Relaxed structures: P6/mmm CoSn(20-21) on P42/mnm MoO2(100)

1 cell of CoSn(20-21) on 4 of MoO2(100), with [1-210] along [001]; the film is strained by +3.5% and +3.4% in the plane and −2.4% along its normal. The learned potential PET-MAD placed the film on the substrate, for up to three pairs of terminations. DFT then relaxed up to 6 Å on each side of the interface, with the rest of the substrate held and the rest of the film rigid, and the same atoms of each slab alone.

The interface (18 Co, 20 Mo, 40 O and 18 Sn atoms), relaxed in r2SCAN+rVV10:
96
Lattice="-5.4114 0 0 -2.7057 -9.8239 0 0 0 38.4" pbc="T T F"
O -6.77 -9.652 7.447
O -4.064 -9.652 7.447
O -4.064 -4.74 7.447
O -1.359 -4.74 7.447
Mo -5.415 -9.805 8.787
Mo -2.71 -9.805 8.787
Mo -5.415 -4.893 8.787
Mo -2.71 -4.893 8.787
O -6.766 -6.048 9.66
O -4.06 -6.048 9.66
O -4.06 -1.136 9.66
O -1.354 -1.136 9.66
O -5.411 -8.427 10.031
O -2.705 -8.427 10.031
O -5.411 -3.515 10.031
O -2.705 -3.515 10.031
Mo -6.765 -7.381 11.204
Mo -4.059 -7.381 11.204
Mo -4.059 -2.469 11.204
Mo -1.354 -2.469 11.204
O -5.412 -6.293 12.207
O -2.707 -6.293 12.207
O -5.412 -1.381 12.207
O -2.707 -1.381 12.207
O -6.764 -8.756 12.529
O -4.058 -8.756 12.529
O -4.058 -3.844 12.529
O -1.353 -3.844 12.529
Mo -5.411 -4.912 13.62
Mo -2.706 -4.912 13.62
Mo -2.706 0 13.62
Mo 0 0 13.62
O -6.751 -5.995 14.636
O -4.072 -5.994 14.664
O -4.089 -1.088 14.673
O -1.332 -1.071 14.664
O -5.384 -8.477 14.973
O -5.432 -3.571 14.983
O -2.701 -8.391 15.062
O -2.725 -3.486 15.056
Mo -6.616 -7.332 16.031
Mo -4.178 -7.357 16.089
Mo -4.197 -2.484 16.08
Mo -1.235 -2.437 16.057
O -2.688 -6.333 17.047
O -5.431 -6.172 17.094
O -2.735 -1.449 17.059
O -5.401 -1.308 17.158
O -6.634 -8.683 17.451
O -1.452 -3.778 17.458
O -4.032 -8.747 17.573
O -4.163 -3.844 17.57
Mo -2.727 -4.954 18.437
Mo -2.713 -0.089 18.431
Mo -7.84 -9.789 18.519
Mo -5.693 -4.919 18.607
O -4.197 -6.015 19.391
O -6.969 -6.22 19.493
O -1.194 -1.037 19.48
O -4.021 -1.322 19.604
Sn -5.594 -2.684 20.346
Co -3.682 -9.452 20.732
Co -4.362 -4.821 20.845
Co -1.682 -4.846 20.777
Sn -6.256 -9.216 20.947
Sn -3.248 -7.032 21.208
Sn -5.914 -6.217 22.513
Co -5.897 -3.517 22.684
Sn -3.162 -3.526 22.704
Co -7.469 -8.51 22.909
Co -4.713 -8.496 22.855
Sn -0.639 -0.954 23.002
Sn -3.334 -0.234 24.397
Co -6.058 -7.369 24.738
Co -4.661 -2.456 24.706
Co -1.925 -2.466 24.692
Sn -3.348 -7.36 24.761
Sn -6.003 -4.692 25.052
Sn -3.302 -3.97 26.325
Co -4.643 -6.25 26.633
Co -1.965 -6.251 26.633
Sn -0.599 -1.352 26.683
Co -3.305 -1.334 26.682
Sn -6.01 -8.516 27.007
Sn -3.303 -7.734 28.265
Sn -6.011 -5.211 28.531
Co -3.305 -5.105 28.58
Co -4.693 -0.195 28.617
Co -1.92 -0.196 28.618
Sn -3.304 -2.402 29.01
Co -4.75 -4.027 30.3
Co -1.86 -4.029 30.301
Sn -0.598 -1.695 30.383
Sn -6.015 -8.929 30.52
Co -3.304 -8.754 30.507
Sn -3.304 -6.143 30.939

The strained slab of P6/mmm CoSn(20-21) alone (18 Co and 18 Sn atoms), relaxed in r2SCAN+rVV10:
36
Lattice="-5.4114 0 0 -2.7057 -9.8239 0 0 0 24" pbc="T T F"
Sn -6.016 -2.563 6.73
Co -3.318 -9.741 7.189
Sn -6.02 -9.567 7.165
Sn -3.316 -7.007 7.286
Co -4.545 -4.653 7.418
Co -2.091 -4.65 7.415
Sn -6.025 -6.291 8.657
Co -7.405 -8.49 9.066
Co -4.635 -8.486 9.07
Co -6.018 -3.568 9.108
Sn -3.314 -3.424 9.175
Sn -0.609 -0.955 9.426
Sn -3.315 -0.165 10.684
Co -6.019 -7.346 10.994
Sn -3.312 -7.316 10.98
Co -4.683 -2.416 11.082
Co -1.947 -2.413 11.08
Sn -6.021 -4.707 11.359
Sn -3.312 -3.937 12.64
Co -4.653 -6.217 12.948
Co -1.976 -6.217 12.948
Co -3.315 -1.3 12.997
Sn -0.609 -1.319 12.998
Sn -6.02 -8.482 13.322
Sn -3.314 -7.701 14.58
Sn -6.021 -5.178 14.846
Co -3.316 -5.071 14.895
Co -4.703 -0.162 14.932
Co -1.93 -0.162 14.932
Sn -3.314 -2.368 15.325
Co -4.761 -3.994 16.615
Co -1.871 -3.995 16.616
Sn -0.608 -1.661 16.698
Sn -6.025 -8.895 16.835
Co -3.314 -8.72 16.822
Sn -3.314 -6.11 17.254
